Relaxed crystal structures

Bi2SeS2 (R3m), relaxed in r2SCAN+rVV10:
{"group": "R3m", "cell": {"a": 4.056, "c": 28.495}, "sites": [["Bi", "3a", 0, 0, 0.3974], ["Bi", "3a", 0, 0, 0.6013], ["S", "3a", 0, 0, -0.0011], ["S", "3a", 0, 0, 0.2183], ["Se", "3a", 0, 0, 0.7866]]}
